Relaxed structures: amorphous Y92Si8 oxynitride with 12% N

A learned potential made each cell by melting and quenching, and DFT then relaxed it at 0 K.

A cell of the glass, with its volume free (N7O51Si3Y37), relaxed in r2SCAN+rVV10:
98
Lattice="11.3302 0 0 0 11.3302 0 0 0 11.3302" pbc="T T T"
O 5.42 2.796 0.216
O 2.714 0.525 0.306
Y 9.717 1.889 0.437
Y 10.265 7.039 0.477
N 10.775 11.265 0.528
O 7.594 0.764 0.585
O 8.425 3.683 1.039
Y 1.239 4.693 0.998
Y 4.52 4.9 0.974
O 8.73 9.054 0.985
O 5.585 9.213 1.036
Si 2.037 7.587 1.185
O 2.952 8.925 1.621
Y 1.258 1.183 1.832
O 2.374 3.103 1.936
N 2.86 6.28 1.89
O 6.077 6.333 1.866
O 0.566 8.191 1.867
Y 6.694 2.387 1.965
O 10.826 5.652 2.101
Y 7.121 10.402 2.062
Y 10.301 9.89 2.284
O 10.598 2.28 2.531
Y 4.829 7.911 2.784
O 5.167 3.775 2.888
Y 9.614 4.113 2.916
O 5.977 0.831 3.379
O 8.753 11.069 3.417
Y 1.705 9.06 3.629
O 2.864 0.692 3.685
Y 6.561 5.227 3.748
N 0.476 10.982 3.741
O 7.779 3.251 3.802
O 9.509 8.441 3.792
O 6.345 9.329 3.832
Y 3.413 3.009 3.892
Y 9.969 1.107 4.487
O 3.619 8.759 4.483
Y 4.741 10.712 4.617
Si 1.606 0.46 4.742
O 5.194 6.56 4.716
Y 10.398 6.869 4.812
O 10.545 4.558 5.009
O 8.211 5.986 5.048
O 0.931 1.91 5.098
O 2.717 4.701 5.119
O 1.106 7.658 5.121
Y 8.272 9.465 5.245
Y 6.404 1.935 5.415
Y 3.119 6.788 5.622
N 4.153 2.216 5.865
O 8.538 2.014 6.083
Y 0.935 3.828 6.128
O 2.098 10.94 6.058
O 9.816 10.916 6.072
O 6.38 4.168 6.187
Y 8.772 4.173 6.373
N 5.699 11.162 6.513
Y 6.451 6.438 6.602
O 9.994 8.083 6.613
O 7.283 8.37 7.008
Y 0.171 9.664 6.976
Y 4.267 3.971 7.171
O 4.401 6.299 7.384
Y 3.829 0.819 7.544
O 10.662 3.313 7.65
O 2.117 4.687 7.836
Y 9.414 1.07 7.888
O 8.213 5.533 8.073
O 1.416 7.941 8.225
Y 6.178 9.834 8.362
Y 8.96 7.556 8.462
O 4.906 2.57 8.723
N 10.749 10.853 8.716
O 7.773 0.004 8.907
O 2.125 1.787 8.865
Y 0.794 3.738 9.304
Y 3.454 6.492 9.405
O 4.872 0.039 9.629
O 8.695 2.404 9.718
O 4.718 8.441 9.67
O 7.654 8.788 9.651
Si 1.019 8.3 9.757
Y 6.573 1.531 9.943
O 10.673 8.305 9.934
Y 0.912 0.305 10.11
O 1.845 9.674 10.102
Y 8.663 4.567 10.172
Y 9.202 10.22 10.394
O 5.227 5.865 10.497
Y 3.498 2.299 10.577
O 10.764 5.033 10.574
O 2.752 4.409 10.661
O 8.428 6.557 10.812
N 1.596 7.173 10.919
Y 6.488 7.562 11.11
Y 3.864 9.969 11.069
O 0.53 2.475 11.179

A cell of the glass, with its volume free (N7O51Si3Y37), relaxed in r2SCAN+rVV10:
98
Lattice="11.3541 0 0 0 11.3541 0 0 0 11.3541" pbc="T T T"
Y 4.383 4.005 0.139
Y 3.453 7.594 0.114
Y 6.908 7.296 0.186
O 1.756 8.978 0.503
O 5.102 6.088 0.687
N 6.974 9.401 0.902
Y 0.098 1.955 1.002
O 5.948 2.533 0.974
Y 10.014 4.933 0.97
Y 8.122 2.147 1.341
Y 9.054 10.187 1.255
Y 0.288 7.575 1.417
Y 3.108 10.621 1.605
O 1.486 0.649 1.919
O 4.107 8.492 2.085
O 9.896 0.861 2.214
O 0.302 3.755 2.185
O 3.85 4.045 2.286
O 2.033 6.594 2.344
O 8.717 4.01 2.452
O 10.909 9.376 2.461
O 6.747 7.055 2.642
O 10.017 6.59 2.662
Y 4.804 6.089 2.868
Y 6.138 9.243 2.937
O 4.715 0.151 3.013
Y 5.325 2.369 3.025
Y 2.02 4.392 3.383
O 8.206 9.84 3.45
O 7.365 1.815 3.583
O 2.388 10.169 3.658
Y 0.405 11.189 3.712
Y 7.927 5.576 3.783
Y 2.615 8.063 3.917
Y 10.313 3.453 3.986
O 5.926 4.47 4.048
Y 9.782 8.337 4.155
Y 8.823 0.386 4.495
O 2.985 2.558 4.745
O 3.203 5.787 4.675
O 4.753 8.16 4.664
N 10.794 1.628 4.929
Y 3.536 0.219 5
O 10.312 10.148 5.196
O 0.593 4.395 5.348
O 8.529 7.022 5.285
O 8.849 4.215 5.403
O 0.961 8.013 5.462
Y 4.434 4.228 5.731
O 1.512 0.004 5.882
O 7.784 0.748 6.322
Y 1.147 2.151 6.292
Y 7.336 2.905 6.263
Si 4.776 8.572 6.258
O 5.203 2.229 6.45
Y 1.789 6.221 6.52
N 4.356 10.197 6.544
O 6.335 8.594 6.779
Y 0.287 9.735 6.836
O 6.159 5.093 6.931
Y 10.303 4.448 7.135
O 3.86 7.481 7.116
Y 7.668 6.955 7.239
Y 6.499 10.796 7.319
O 3.182 4.417 7.579
O 9.49 8.449 8.014
O 0.075 2.876 8.147
N 0.397 5.895 8.115
O 8.453 2.993 8.155
O 8.984 5.638 8.339
O 2.507 1.084 8.387
Y 4.398 2.382 8.491
Y 4.757 5.917 8.586
O 10.306 10.853 8.643
O 1.517 9.361 8.657
Y 3.532 10.203 8.725
O 5.323 0.389 8.939
O 7.719 10.078 9.079
Si 9.3 9.634 9.16
Y 9.845 1.719 9.292
O 6.619 6.63 9.369
Y 10.303 6.898 9.521
O 5.55 3.905 9.581
Y 1.478 4.635 9.569
Y 7.726 4.495 9.662
Si 2.143 1.343 9.994
O 3.22 5.784 10.185
O 0.523 1.07 10.332
O 4.593 9.026 10.271
Y 0.632 10.152 10.39
N 2.723 2.823 10.461
N 9.972 9.06 10.659
Y 6.39 10.811 10.708
O 2.786 11.323 10.684
N 9.625 3.065 11.101
O 0.261 6.022 11.119
O 8.643 6.03 11.078
O 8.259 0.449 11.226

A cell of the glass, with its volume free (N7O53Si4Y37), relaxed in r2SCAN+rVV10:
101
Lattice="11.2657 0 0 0 11.2657 0 0 0 11.2657" pbc="T T T"
O 5.569 8.22 0.574
O 5.517 11.103 0.631
O 0.364 1.984 0.8
O 2.451 8.725 0.83
O 11.159 4.519 0.986
O 8.986 9.909 0.981
Si 1.622 10.177 0.959
N 2.805 0.093 1.117
Y 4.365 1.751 1.07
O 8.409 4.078 1.052
O 5.602 5.202 1.399
O 2.51 5.438 1.362
Y 10.215 0.492 1.511
O 11.188 7.357 1.505
O 8.318 7.27 1.582
O 8.135 1.181 1.873
Y 4.455 9.654 1.988
Y 9.662 5.582 2.249
O 0.557 10.151 2.235
Y 0.936 3.329 2.462
Y 6.353 7.095 2.516
O 3.009 2.703 2.626
Y 1.891 7.357 2.562
Y 9.86 8.698 2.648
Y 7.182 3.043 2.684
O 4.108 7.197 2.807
O 5.512 1.366 2.993
Y 3.918 4.788 2.991
O 6.137 9.313 3.27
Y 2.09 0.597 3.591
Y 7.212 0.008 3.663
N 11.169 1.551 3.669
O 8.307 4.578 3.791
O 11.131 4.702 3.798
O 3.069 9.677 3.788
O 5.537 3.886 4.056
O 9.528 7.084 4.165
O 8.934 9.928 4.341
N 1.149 7.836 4.585
O 6.462 6.972 4.702
Y 9.803 3.085 4.781
N 7.781 2.021 4.898
O 2.824 4.76 4.9
Si 2.054 9.141 5.079
Y 5.188 1.964 5.193
Y 5.059 8.821 5.2
Y 10.393 0.028 5.323
O 1.172 10.546 5.325
O 3.138 1.234 5.382
Y 6.836 4.898 5.41
Y 11.229 6.17 5.418
O 5.782 11.005 5.526
Y 8.265 7.978 5.699
N 3.124 9.054 6.41
Si 2.994 4.92 6.494
O 10.112 4.407 6.698
N 10.215 1.662 6.849
O 4.18 5.987 6.923
O 6.466 8.677 6.949
O 6.015 3.186 7.04
O 7.636 6.106 7.02
O 10.077 7.368 7.024
O 1.57 5.596 7.052
Y 2.787 11.253 7.09
O 9.868 9.931 7.209
Y 8.175 2.627 7.408
Y 0.653 3.051 7.443
O 3.028 3.511 7.36
Y 6.441 10.793 7.647
Y 2.594 7.47 7.962
Si 10.442 8.626 7.989
Y 5.908 6.781 8.247
O 1.177 0.838 8.327
O 0.74 8.642 8.394
O 7.934 0.844 8.527
Y 9.265 5.772 8.523
N 4.49 0.381 8.605
Y 10.196 0.345 8.661
Y 4.625 2.881 8.911
O 8.457 3.85 9.303
O 4.345 8.02 9.255
O 9.67 8.47 9.432
O 0.434 3.14 9.531
O 5.002 5.145 9.694
O 7.487 6.552 9.824
O 6.788 9.963 9.757
O 10.852 5.871 9.983
O 2.175 6.702 10.083
Y 4.662 10.004 10.168
Y 1.614 1.298 10.444
O 3.115 2.846 10.622
Y 0.33 7.842 10.63
O 9.574 1.102 10.652
Y 1.471 4.753 10.708
O 6.051 2.488 10.845
Y 6.848 4.618 10.847
Y 7.377 0.65 10.923
Y 9.945 3.281 10.908
O 0.71 10.359 10.878
Y 7.858 8.443 10.974
Y 4.122 6.614 11.22

A cell of the glass, with its volume free (N7O51Si3Y37), relaxed in r2SCAN+rVV10:
98
Lattice="11.2522 0 0 0 11.2522 0 0 0 11.2522" pbc="T T T"
Y 2.271 5.105 0.231
N 7.247 5.666 0.176
Y 2.937 1.614 0.295
O 2.502 10.32 0.433
O 9.484 3.424 0.595
N 3.922 3.552 0.814
O 8.852 8.239 0.863
O 6.837 11.241 0.851
Si 10.167 7.246 1.091
Y 2.23 8.281 1.171
O 5.644 8.676 1.267
O 3.442 6.504 1.382
O 4.33 0.479 1.746
Y 11.134 2.28 1.662
N 0.13 8.266 1.652
Y 5.941 1.933 1.943
O 1.055 4.365 1.885
Y 8.25 4.765 1.938
Y 9.927 10.13 1.879
O 9.259 1.036 2.016
O 1.979 1.846 2.35
O 9.785 6.283 2.432
Y 4.929 7.216 2.792
Y 6.651 10.036 2.827
Y 3.078 3.726 2.996
Y 2.594 11.148 3.024
O 7.311 3.263 3.09
O 0.474 10.698 3.072
O 6.815 6.097 3.266
O 2.796 8.862 3.411
N 8.587 9.368 3.66
O 6.648 0.688 3.791
O 10.763 2.664 3.795
Y 0.019 4.91 3.783
O 4.804 2.761 3.91
O 4.173 5.496 3.916
Y 8.687 1.754 4.102
Y 0.602 8.682 4.12
O 5.436 8.871 4.189
Y 8.474 7.027 4.273
O 1.083 6.632 4.48
Y 6.01 4.486 4.615
O 9.256 4.899 4.675
O 1.832 3.97 4.949
O 3.037 0.449 5.16
Si 9.078 9.796 5.233
O 9.796 0.05 5.251
Y 0.935 1.961 5.437
Y 5.406 1.337 5.494
O 10.043 8.374 5.483
Y 3.848 9.388 5.537
Y 2.825 6.025 5.56
O 1.506 9.337 6.097
N 7.482 2.301 6.275
O 7.692 6.319 6.263
O 4.719 4.89 6.475
O 10.521 2.571 6.724
Y 8.9 4.124 6.707
N 8.238 9.769 6.712
O 4.421 7.743 6.89
O 4.969 10.775 6.851
Y 9.214 0.615 7.394
O 1.962 2.331 7.48
Y 9.164 7.735 7.482
O 4.666 2.278 7.552
O 2.168 6.079 7.637
Si 0.904 9.682 7.585
Y 6.037 6.182 7.687
Y 3.24 0.567 7.882
Y 3.254 4.071 7.975
N 0.236 11.205 8.035
Y 6.495 9.771 8.058
O 9.843 5.562 8.208
O 11.241 8.423 8.218
Y 6.618 2.274 8.499
O 2.314 9.67 8.53
O 7.071 4.436 8.646
Y 0.235 2.437 8.828
O 7.435 7.755 8.788
Y 3.44 7.713 8.901
O 7.458 0.258 8.969
Y 0.483 6.297 9.047
O 9.198 2.453 9.113
O 4.398 5.604 9.316
O 1.377 4.241 9.572
O 5.17 8.848 9.729
O 4.057 0.739 9.872
Y 8.853 4.628 10.077
Y 0.669 10.557 10.292
O 1.929 7.208 10.443
O 0.858 1.476 10.784
Y 5.566 4.463 10.788
O 6.694 2.604 10.943
O 10.358 6.294 11
Y 7.05 7.795 11.001
O 9.979 10.785 11.01
Y 8.466 1.161 11.051
Y 4.903 10.44 11.239

A cell of the glass, with its volume free (N7O51Si3Y37), relaxed in r2SCAN+rVV10:
98
Lattice="11.3293 0 0 0 11.3293 0 0 0 11.3293" pbc="T T T"
O 10.691 1.347 0.211
O 4.758 9.02 0.449
Y 0.415 7.55 0.624
Y 8.232 5.111 0.814
O 7.923 9.107 0.876
Y 9.48 10.867 0.875
O 2.425 0.097 1.076
O 7.506 0.694 1.095
N 4.098 6.441 1.236
O 6.336 3.605 1.398
O 2.353 8.574 1.401
O 1.475 2.984 1.64
Si 3.945 8.087 1.566
O 10.782 9.2 1.713
Y 2.122 5.074 1.849
Y 6.245 10.191 1.901
O 9.056 3.407 2.04
Y 3.495 1.905 2.164
Y 10.853 2.307 2.239
Y 5.491 5.348 2.592
O 0.356 6.205 2.603
Y 1.397 10.289 2.672
O 5.34 0.773 2.8
Y 7.175 2.248 2.805
Y 8.919 8.161 2.77
N 7.797 6.122 2.855
O 4.652 8.65 2.934
O 11.011 0.328 3.016
O 3.694 3.964 3.069
O 7.775 9.947 3.399
O 2.494 0.739 3.825
Y 9.446 4.733 3.792
O 7.679 3.635 4.505
Y 0.602 7.19 4.532
N 2.002 9.039 4.493
N 10.473 2.837 4.701
O 9.898 8.309 4.67
O 4.962 5.836 4.795
Y 4.468 0.326 4.909
Y 0.576 1.124 4.965
Y 4.206 8.071 5.007
O 5.042 2.401 5.296
Y 3.481 3.993 5.372
O 1.924 5.635 5.435
O 10.313 5.785 5.482
Y 7.729 9.812 5.546
Y 6.838 5.355 5.663
N 5.505 9.704 5.698
O 1.69 2.688 5.996
Si 1.713 9.438 6.122
O 7.531 7.517 6.226
Y 8.844 2.401 6.312
O 7.426 0.618 6.513
Y 0.277 4.368 6.499
O 1.369 11.033 6.491
Y 9.938 7.536 6.816
O 3.111 8.845 6.847
N 0.541 8.574 6.951
O 4.059 0.518 7.082
O 7.166 3.69 7.051
O 9.041 9.506 7.431
Y 5.642 2.119 7.491
O 3.699 3.24 7.675
O 10.085 0.834 7.763
Y 2.25 1.462 7.769
O 6.117 6.118 7.848
Si 7.153 7.35 7.812
O 9.896 3.713 7.851
Y 4.817 9.983 7.884
O 0.311 6.035 8.063
Y 2.033 7.451 8.394
O 8.562 6.749 8.474
Y 11.2 10.255 8.463
Y 8.006 11.15 8.555
O 6.658 8.599 8.76
Y 7.605 4.529 8.99
O 5.838 0.264 9.218
O 3.518 6.047 9.254
O 3.761 8.731 9.335
N 1.608 0.099 9.447
O 7.919 1.911 9.377
O 1.151 3.156 9.408
Y 10.049 2.175 9.497
O 5.717 3.512 9.534
Y 3.53 4.006 9.656
Y 11.109 5.084 9.854
O 0.936 8.58 10.023
O 9.447 10.219 10.096
Y 5.017 7.163 10.27
Y 8.461 8.093 10.391
O 9.26 4.08 10.474
O 7.015 6.265 10.693
Y 2.632 9.902 10.727
Y 6.132 1.836 10.831
Y 1.558 1.626 11.039
O 3.794 2.332 11.25
O 1.335 5.613 11.242
O 9.836 6.691 11.318

A cell of the glass, with its volume free (N7O51Si3Y37), relaxed in r2SCAN+rVV10:
98
Lattice="11.2399 0 0 0 11.2399 0 0 0 11.2399" pbc="T T T"
N 7.867 9.21 0.326
Y 8.98 3.044 0.517
O 1.751 4.566 0.608
Y 3.656 3.594 0.97
Y 2.601 6.64 1.077
O 5.891 3.43 1.218
Y 8.987 6.601 1.369
O 4.593 7.879 1.399
O 10.946 2.484 1.461
N 8.329 0.886 1.562
O 3.443 0.435 1.682
O 11.185 6.099 1.847
Y 6.132 1.238 1.924
O 8.699 4.542 2.057
O 1.932 8.318 2.324
Y 3.646 9.636 2.498
Y 8.146 9.943 2.463
Y 0.565 4.188 2.63
N 6.947 6.984 2.602
Si 5.297 7.153 2.757
O 6.02 10.385 2.808
O 2.688 3.318 2.932
O 4.486 5.682 2.873
O 9.493 8.21 2.976
Y 6.732 4.599 3.083
Y 9.642 1.616 3.349
Y 0.242 7.416 3.505
Y 2.829 1.309 3.871
O 4.703 8.127 3.945
O 5.098 1.487 3.959
N 7.667 2.691 4.115
O 0.681 1.042 4.217
O 10.616 3.39 4.326
O 9.443 10.893 4.305
O 1.499 5.654 4.382
O 3.165 10.405 4.482
Y 3.398 4.597 4.723
Y 8.115 7.555 4.684
Si 6.246 2.256 4.957
Y 5.504 10.507 5.01
O 7.272 5.635 5.126
O 5.43 3.711 5.176
O 10.012 6.443 5.241
O 1.066 8.326 5.34
Y 0.276 10.367 5.303
Y 9.067 4.416 5.505
Y 3.224 8.085 5.59
N 7.198 9.231 5.845
O 2.626 2.848 5.895
Y 0.489 2.431 6.025
N 6.452 1.124 6.193
O 3.935 6.144 6.325
Y 8.433 11.049 6.371
Y 0.584 6.173 6.569
O 4.487 9.458 6.728
O 1.339 0.325 6.911
Y 5.955 5.159 6.922
O 9.877 1.534 7.029
O 10.782 4.24 6.972
O 10.313 9.968 7.063
O 8.084 4.603 7.669
O 2.206 8.202 7.858
Y 6.326 9.026 7.936
Y 2.911 10.39 7.886
O 2.143 5.052 8.249
Y 3.011 2.923 8.279
Y 6.101 1.617 8.363
N 5.087 3.712 8.443
Y 10.965 0.176 8.48
O 4.059 0.849 8.544
O 10.934 6.675 8.484
O 7.412 10.981 8.483
Y 9.55 3.06 8.579
O 5.838 6.792 8.564
Y 3.572 6.598 8.799
Y 8.835 6.189 9.041
O 0.764 2.709 9.082
O 8.095 8.246 9.112
Y 0.569 8.436 9.443
O 4.687 9.245 9.791
O 1.577 10.749 9.776
O 7.632 2.639 9.887
Y 0.735 5.048 9.907
O 10.012 9.953 9.952
O 9.996 1.426 10.172
O 9.868 4.524 10.231
Y 6.12 4.4 10.305
O 1.869 7.039 10.38
Si 8.978 8.778 10.399
Y 8.076 0.223 10.594
Y 3.945 0.1 10.68
O 2.999 2.202 10.694
O 9.985 7.535 10.768
O 7.49 6.037 10.853
Y 6.074 7.804 10.939
O 5.911 0.721 10.995
Y 0.866 1.649 11.006
O 4.31 5.604 10.951
